Relaxed structures from a DFT study of gaseous CdH; name: cadmium monohydride

They can include metastable forms and fragments. An ion may have rearranged or come apart. Learned potentials proposed many of the starting structures.

The neutral form of CdH (1 Cd and 1 H atoms, doublet), relaxed in ωB97X-D3(BJ):
2
pbc="F F F"
Cd 0.683 -0.229 -0.506
H -0.683 0.229 0.506

The cation of CdH (1 Cd and 1 H atoms, charge +1, singlet), relaxed in ωB97X-D3(BJ):
2
pbc="F F F"
Cd 0.658 -0.198 -0.462
H -0.658 0.198 0.462

The anion of CdH (1 Cd and 1 H atoms, charge -1, singlet), relaxed in ωB97X-D3(BJ):
2
pbc="F F F"
Cd 0.778 -0.233 -0.562
H -0.778 0.233 0.562
